Relaxed point defects in KBa4Sr3Ir4Ta4O24 (P-43m)

Each is one defect in a periodic cell, named by the atoms that it adds and removes. Nearby atoms may have rearranged, and its site needn't be the most stable one. Unless it was free, the lattice is the bulk crystal's, which may come from another functional.

One O vacancy (Ba8Ir8K2O47Sr6Ta8, net moment 1.1 μB), relaxed in r2SCAN:
79
Lattice="8.0357 8.0357 0 8.0357 0 8.0357 -16.0714 -16.0714 -16.0714" pbc="T T T"
O -14.042 -14.042 -16.041
Ir -10.04 -10.04 -14.077
Ir -6.024 -6.024 -14.052
Ba -12.02 -12.02 -12.075
Sr -8.094 -8.094 -12.109
O -10.015 -10.015 -12.029
O -6.067 -6.067 -11.975
O -8.051 -10.044 -10.078
Ta -6.068 -6.068 -10.089
O -8.03 -14.049 -10.001
O -6.057 -12.089 -10.015
O -10.01 -12.008 -10.033
Ta -10.004 -10.004 -10.026
Ir -6.029 -10.041 -10.043
O -3.976 -10.016 -10.019
O -6.013 -7.997 -9.954
Ir -2.008 -6.026 -10.039
O -4.091 -6.059 -9.941
Sr -8.015 -12.064 -8.063
Ba -3.98 -3.98 -8.057
O -2.002 -2.002 -8.068
K -0.039 -0.039 -8.07
O -6.047 -10.114 -8.032
Sr -3.951 -8.081 -8.049
O -1.984 -6.012 -8.028
Ir -6.024 -6.024 -6.36
O -6.002 -8.017 -6.208
O -4.008 -6.047 -6.175
Ta -6.065 -10 -6.09
O -4.059 -9.996 -6.07
Ta -1.965 -6.051 -6.084
O -1.99 -4.053 -6.058
O -2.027 -8.01 -6.03
O -0.021 -6.021 -6.014
O 1.984 -3.962 -6.021
Ir -1.999 -1.999 -6.038
O 0.023 -1.98 -6.02
O -1.995 -6.044 -4.077
O 1.978 -1.918 -4.078
Ba -0.018 -3.99 -4.032
O -1.983 -1.983 -3.988
Sr 0.038 0.038 -4.008
Ba 3.979 0.042 -4.035
Ba 3.98 3.98 -4.025
O 1.943 1.943 -3.868
O -2.009 -8.051 -2.042
Ir -2.005 -6.029 -2.007
O -1.981 -3.976 -1.984
Ta -1.973 -1.973 -1.99
O -0.017 -2.015 -2.018
Ir 2.01 -2.008 -2.003
O 4.063 -1.974 -1.997
O 2.023 0.006 -1.965
Ta 1.966 1.966 -1.961
O 3.982 1.979 -1.98
O 0.038 -6.013 -1.918
O 1.977 -4.091 -1.905
O 2.024 -1.984 0.008
K 0.005 0.005 -0.004
Sr 4.008 0.02 -0.028
O 5.957 1.989 0.004
Ba 4.011 4.011 -0.008
Sr 7.991 4.085 -0.013
O 6.026 6.026 -0.031
O 8.054 2.033 1.828
O 1.989 -4.008 1.86
Ta 6.072 1.97 1.946
Ta 1.985 -1.965 1.951
O 3.982 -1.99 1.978
O 6.056 0.023 2.016
O 4.074 1.984 2.015
O 6.075 3.976 1.966
O 8.061 6.008 2.006
O 10.05 8.015 2.022
Ba 4.046 -0.018 4.004
O 6.118 1.978 3.958
Ba 8.078 3.979 4
O 10.027 6.04 3.959
O 6.021 -0.017 6.018
